Relaxed crystal structures

CaTiTeO6 (P312), relaxed in r2SCANh:
{"group": "P312", "cell": {"a": 5.144, "c": 5}, "sites": [["Ca", "1a", 0, 0, 0], ["Ti", "1d", "1/3", "2/3", 0.5], ["Te", "1f", "2/3", "1/3", 0.5], ["O", "6l", 0.3763, 0.0065, 0.7122]]}

Ca8Ti8Te7SO48 (P312), relaxed in r2SCANh:
{"group": "P312", "cell": {"a": 10.207, "c": 9.996}, "sites": [["Ca", "2g", 0, 0, 0.2522], ["Ca", "6l", 0.5016, 0.0036, 0.2523], ["Ti", "1c", "1/3", "2/3", 0], ["Ti", "1d", "1/3", "2/3", 0.5], ["Ti", "3j", 0.8338, 0.1662, 0], ["Ti", "3k", 0.8263, 0.1737, 0.5], ["Te", "1e", "2/3", "1/3", 0], ["Te", "3j", 0.167, 0.833, 0], ["Te", "3k", 0.1656, 0.8344, 0.5], ["S", "1f", "2/3", "1/3", 0.5], ["O", "6l", 0.0009, 0.3144, 0.6063], ["O", "6l", 0.0034, 0.1875, 0.8936], ["O", "6l", 0.003, 0.316, 0.1065], ["O", "6l", 0.1842, 0.496, 0.3939], ["O", "6l", 0.1835, 0.497, 0.8935], ["O", "6l", 0.1914, 0.0009, 0.3926], ["O", "6l", 0.5029, 0.1885, 0.8929], ["O", "6l", 0.527, 0.203, 0.4054]]}

Ca7PbTi8Te8O48 (P312), relaxed in r2SCANh:
{"group": "P312", "cell": {"a": 10.306, "c": 10.088}, "sites": [["Ca", "1a", 0, 0, 0], ["Ca", "3j", 0.5004, 0.4996, 0], ["Ca", "3k", 0.5, 0.5, 0.5], ["Pb", "1b", 0, 0, 0.5], ["Ti", "2h", "1/3", "2/3", 0.2483], ["Ti", "6l", 0.3341, 0.1664, 0.2472], ["Te", "2i", "2/3", "1/3", 0.2499], ["Te", "6l", 0.1667, 0.335, 0.7533], ["O", "6l", 0.0022, 0.196, 0.6467], ["O", "6l", 0.0029, 0.3149, 0.8594], ["O", "6l", 0.0039, 0.1869, 0.1444], ["O", "6l", 0.0047, 0.3155, 0.3529], ["O", "6l", 0.1851, 0.4969, 0.1417], ["O", "6l", 0.1852, 0.4983, 0.6474], ["O", "6l", 0.5034, 0.1882, 0.6457], ["O", "6l", 0.5039, 0.1888, 0.1436]]}

Ca7CdTi8Te8O48 (P312), relaxed in r2SCANh:
{"group": "P312", "cell": {"a": 10.287, "c": 9.948}, "sites": [["Ca", "1a", 0, 0, 0], ["Ca", "3j", 0.4999, 0.5001, 0], ["Ca", "3k", 0.4999, 0.5001, 0.5], ["Cd", "1b", 0, 0, 0.5], ["Ti", "2h", "1/3", "2/3", 0.2501], ["Ti", "6l", 0.3333, 0.1666, 0.2517], ["Te", "2i", "2/3", "1/3", 0.25], ["Te", "6l", 0.1659, 0.3328, 0.2517], ["O", "6l", 0.0032, 0.1864, 0.6413], ["O", "6l", 0.003, 0.1881, 0.1445], ["O", "6l", 0.0033, 0.3147, 0.8544], ["O", "6l", 0.0028, 0.3156, 0.3573], ["O", "6l", 0.1848, 0.4964, 0.1444], ["O", "6l", 0.1852, 0.4965, 0.6425], ["O", "6l", 0.503, 0.188, 0.1439], ["O", "6l", 0.5035, 0.1883, 0.643]]}

CaTiTeO6 (P312), relaxed in HSEsol:
{"group": "P312", "cell": {"a": 5.112, "c": 4.974}, "sites": [["Ca", "1a", 0, 0, 0], ["Ti", "1d", "1/3", "2/3", 0.5], ["Te", "1f", "2/3", "1/3", 0.5], ["O", "6l", 0.3761, 0.006, 0.712]]}

Ca7BeTi8Te8O48 (P312), relaxed in HSEsol:
{"group": "P312", "cell": {"a": 10.204, "c": 9.706}, "sites": [["Ca", "1a", 0, 0, 0], ["Ca", "3j", 0.4993, 0.5007, 0], ["Ca", "3k", 0.4997, 0.5003, 0.5], ["Be", "1b", 0, 0, 0.5], ["Ti", "2h", "1/3", "2/3", 0.2517], ["Ti", "6l", 0.3318, 0.1652, 0.7415], ["Te", "2i", "2/3", "1/3", 0.2499], ["Te", "6l", 0.1628, 0.3293, 0.2586], ["O", "6l", 0.0003, 0.3152, 0.364], ["O", "6l", 0.0015, 0.1891, 0.1453], ["O", "6l", 0.0038, 0.1731, 0.6329], ["O", "6l", 0.0035, 0.3133, 0.8483], ["O", "6l", 0.184, 0.4954, 0.1481], ["O", "6l", 0.1853, 0.4946, 0.6364], ["O", "6l", 0.5012, 0.1867, 0.1448], ["O", "6l", 0.5034, 0.1884, 0.6395]]}

Ca7Ti8GeTe8O48 (P312), relaxed in HSEsol:
{"group": "P312", "cell": {"a": 10.228, "c": 9.916}, "sites": [["Ca", "1a", 0, 0, 0], ["Ca", "3j", 0.5001, 0.4999, 0], ["Ca", "3k", 0.4999, 0.5001, 0.5], ["Ti", "2h", "1/3", "2/3", 0.2496], ["Ti", "6l", 0.3333, 0.1664, 0.2513], ["Ge", "1b", 0, 0, 0.5], ["Te", "2i", "2/3", "1/3", 0.2501], ["Te", "6l", 0.1664, 0.3332, 0.2508], ["O", "6l", 0.0029, 0.1877, 0.1447], ["O", "6l", 0.0029, 0.1877, 0.6417], ["O", "6l", 0.0029, 0.3144, 0.8552], ["O", "6l", 0.003, 0.3159, 0.3564], ["O", "6l", 0.185, 0.4967, 0.1439], ["O", "6l", 0.1853, 0.4971, 0.6435], ["O", "6l", 0.5028, 0.1881, 0.1441], ["O", "6l", 0.5031, 0.1882, 0.6434]]}

Ca8HfTi7Te8O48 (P312), relaxed in HSEsol:
{"group": "P312", "cell": {"a": 10.273, "c": 9.936}, "sites": [["Ca", "2g", 0, 0, 0.2513], ["Ca", "6l", 0.5011, 0.0024, 0.7492], ["Hf", "1c", "1/3", "2/3", 0], ["Ti", "1d", "1/3", "2/3", 0.5], ["Ti", "3j", 0.8329, 0.1671, 0], ["Ti", "3k", 0.8335, 0.1665, 0.5], ["Te", "1e", "2/3", "1/3", 0], ["Te", "1f", "2/3", "1/3", 0.5], ["Te", "3j", 0.163, 0.837, 0], ["Te", "3k", 0.1669, 0.8331, 0.5], ["O", "6l", 0, 0.1827, 0.8942], ["O", "6l", 0.0019, 0.3128, 0.1059], ["O", "6l", 0.0032, 0.1887, 0.3944], ["O", "6l", 0.0031, 0.3148, 0.6057], ["O", "6l", 0.1771, 0.4851, 0.8907], ["O", "6l", 0.1851, 0.4972, 0.3942], ["O", "6l", 0.5031, 0.1889, 0.394], ["O", "6l", 0.5036, 0.1884, 0.894]]}

Ca7ZnTi8Te8O48 (P312), relaxed in r2SCANh:
{"group": "P312", "cell": {"a": 10.275, "c": 9.849}, "sites": [["Ca", "1a", 0, 0, 0], ["Ca", "3j", 0.4996, 0.5004, 0], ["Ca", "3k", 0.4998, 0.5002, 0.5], ["Zn", "1b", 0, 0, 0.5], ["Ti", "2h", "1/3", "2/3", 0.251], ["Ti", "6l", 0.3325, 0.1659, 0.7449], ["Te", "2i", "2/3", "1/3", 0.2499], ["Te", "6l", 0.1643, 0.331, 0.2552], ["O", "6l", 0.0024, 0.1888, 0.1448], ["O", "6l", 0.0016, 0.3156, 0.3607], ["O", "6l", 0.0037, 0.1796, 0.637], ["O", "6l", 0.0036, 0.3142, 0.8512], ["O", "6l", 0.1844, 0.4959, 0.1462], ["O", "6l", 0.1852, 0.4953, 0.6393], ["O", "6l", 0.5022, 0.1875, 0.1442], ["O", "6l", 0.5036, 0.1884, 0.6412]]}

Ca8ZrTi7Te8O48 (P312), relaxed in r2SCANh:
{"group": "P312", "cell": {"a": 10.34, "c": 9.984}, "sites": [["Ca", "2g", 0, 0, 0.2514], ["Ca", "6l", 0.5012, 0.0025, 0.7493], ["Zr", "1c", "1/3", "2/3", 0], ["Ti", "1d", "1/3", "2/3", 0.5], ["Ti", "3j", 0.8328, 0.1672, 0], ["Ti", "3k", 0.8335, 0.1665, 0.5], ["Te", "1e", "2/3", "1/3", 0], ["Te", "1f", "2/3", "1/3", 0.5], ["Te", "3j", 0.1627, 0.8373, 0], ["Te", "3k", 0.1669, 0.8331, 0.5], ["O", "6l", 0.0001, 0.1824, 0.8941], ["O", "6l", 0.002, 0.3127, 0.106], ["O", "6l", 0.0033, 0.3149, 0.6058], ["O", "6l", 0.0035, 0.1889, 0.3942], ["O", "6l", 0.1763, 0.4839, 0.8905], ["O", "6l", 0.185, 0.4969, 0.3941], ["O", "6l", 0.5034, 0.1891, 0.3939], ["O", "6l", 0.5039, 0.1886, 0.8939]]}

Ca7Ti8SnTe8O48 (P312), relaxed in r2SCANh:
{"group": "P312", "cell": {"a": 10.302, "c": 10.048}, "sites": [["Ca", "1a", 0, 0, 0], ["Ca", "3j", 0.5003, 0.4997, 0], ["Ca", "3k", 0.5, 0.5, 0.5], ["Ti", "2h", "1/3", "2/3", 0.2487], ["Ti", "6l", 0.3339, 0.1664, 0.2484], ["Sn", "1b", 0, 0, 0.5], ["Te", "2i", "2/3", "1/3", 0.2501], ["Te", "6l", 0.1667, 0.3344, 0.752], ["O", "6l", 0.0024, 0.1932, 0.6448], ["O", "6l", 0.0029, 0.3147, 0.8582], ["O", "6l", 0.0037, 0.1872, 0.1445], ["O", "6l", 0.0043, 0.3157, 0.354], ["O", "6l", 0.1851, 0.4968, 0.1424], ["O", "6l", 0.1851, 0.4978, 0.6461], ["O", "6l", 0.5033, 0.1882, 0.6449], ["O", "6l", 0.5037, 0.1886, 0.1437]]}

Ca8Ti8Te7SeO48 (P312), relaxed in r2SCANh:
{"group": "P312", "cell": {"a": 10.244, "c": 10.004}, "sites": [["Ca", "2g", 0, 0, 0.2511], ["Ca", "6l", 0.5007, 0.0019, 0.7489], ["Ti", "1c", "1/3", "2/3", 0], ["Ti", "1d", "1/3", "2/3", 0.5], ["Ti", "3j", 0.8335, 0.1665, 0], ["Ti", "3k", 0.8296, 0.1704, 0.5], ["Te", "1e", "2/3", "1/3", 0], ["Te", "3j", 0.1668, 0.8332, 0], ["Te", "3k", 0.1661, 0.8339, 0.5], ["Se", "1f", "2/3", "1/3", 0.5], ["O", "6l", 0.0009, 0.1895, 0.3932], ["O", "6l", 0.0021, 0.3144, 0.6064], ["O", "6l", 0.0033, 0.1878, 0.8938], ["O", "6l", 0.0031, 0.3156, 0.1063], ["O", "6l", 0.1844, 0.4963, 0.394], ["O", "6l", 0.1842, 0.4969, 0.8937], ["O", "6l", 0.5031, 0.1883, 0.8935], ["O", "6l", 0.5153, 0.1953, 0.3995]]}

Ca7MgTi8Te8O48 (P312), relaxed in r2SCANh:
{"group": "P312", "cell": {"a": 10.274, "c": 9.867}, "sites": [["Ca", "1a", 0, 0, 0], ["Ca", "3j", 0.4995, 0.5005, 0], ["Ca", "3k", 0.4999, 0.5001, 0.5], ["Mg", "1b", 0, 0, 0.5], ["Ti", "2h", "1/3", "2/3", 0.2509], ["Ti", "6l", 0.3325, 0.1658, 0.7456], ["Te", "2i", "2/3", "1/3", 0.2499], ["Te", "6l", 0.1646, 0.3312, 0.2547], ["O", "6l", 0.0025, 0.1888, 0.1445], ["O", "6l", 0.0017, 0.3153, 0.3602], ["O", "6l", 0.0039, 0.18, 0.638], ["O", "6l", 0.0036, 0.3143, 0.8518], ["O", "6l", 0.1851, 0.4953, 0.6397], ["O", "6l", 0.1845, 0.496, 0.1461], ["O", "6l", 0.5023, 0.1875, 0.1442], ["O", "6l", 0.5035, 0.1884, 0.6415]]}
